Relaxed structures from a DFT study of the reaction Si2H6* → SiH3SiH2* + H* on Mo(110) precovered with 7.1 F per nm²

They can include metastable forms and reference structures, such as a clean host or a free molecule. Learned potentials proposed many of the starting structures, and made any amorphous part.

A slab (F8Mo64), relaxed in rev-vdW-DF2 with the first 32 atoms held:
72
Lattice="10.9074 0 0 -3.6358 10.2836 0 0 0 22.5" pbc="T T F"
Mo 0 0 6
Mo 2.727 0 6
Mo 5.454 0 6
Mo 8.181 0 6
Mo -0.909 2.571 6
Mo 1.818 2.571 6
Mo 4.545 2.571 6
Mo 7.272 2.571 6
Mo -1.818 5.142 6
Mo 0.909 5.142 6
Mo 3.636 5.142 6
Mo 6.363 5.142 6
Mo -2.727 7.713 6
Mo 0 7.713 6
Mo 2.727 7.713 6
Mo 5.454 7.713 6
Mo 0.909 1.285 8.226
Mo 3.636 1.285 8.226
Mo 6.363 1.285 8.226
Mo 9.089 1.285 8.226
Mo 0 3.856 8.226
Mo 2.727 3.856 8.226
Mo 5.454 3.856 8.226
Mo 8.181 3.856 8.226
Mo -0.909 6.427 8.226
Mo 1.818 6.427 8.226
Mo 4.545 6.427 8.226
Mo 7.272 6.427 8.226
Mo -1.818 8.998 8.226
Mo 0.909 8.998 8.226
Mo 3.636 8.998 8.226
Mo 6.363 8.998 8.226
Mo 7.282 2.558 10.441
Mo 0.919 5.141 10.429
Mo 6.376 5.125 10.432
Mo 2.731 7.711 10.438
Mo 5.467 7.694 10.441
Mo 4.548 10.274 10.426
Mo 5.457 -0.001 10.468
Mo -0.902 2.564 10.512
Mo 1.824 2.562 10.492
Mo 4.552 2.562 10.479
Mo -1.81 5.132 10.501
Mo 3.648 5.129 10.457
Mo -2.72 7.7 10.513
Mo 0.007 7.701 10.481
Mo -0.889 10.272 10.452
Mo 7.273 10.275 10.489
Mo 6.481 1.167 12.623
Mo 3.648 1.272 12.645
Mo 5.558 3.801 12.609
Mo 0.081 3.897 12.642
Mo 2.711 3.922 12.628
Mo 1.894 6.422 12.584
Mo 4.603 6.416 12.573
Mo 3.707 8.909 12.559
Mo -1.77 9.041 12.643
Mo 6.333 9.015 12.645
Mo 1.108 1.147 12.686
Mo 8.995 1.296 12.663
Mo 8.08 3.883 12.661
Mo -0.708 6.316 12.664
Mo 7.218 6.447 12.665
Mo 1.008 8.959 12.667
F 4.894 0.419 14.14
F 10.309 0.436 14.098
F 1.19 2.856 14.135
F 4.008 3.049 14.074
F 9.4 3.001 14.065
F 8.558 5.597 14.097
F 7.594 8.116 14.099
F -0.541 8.171 14.132
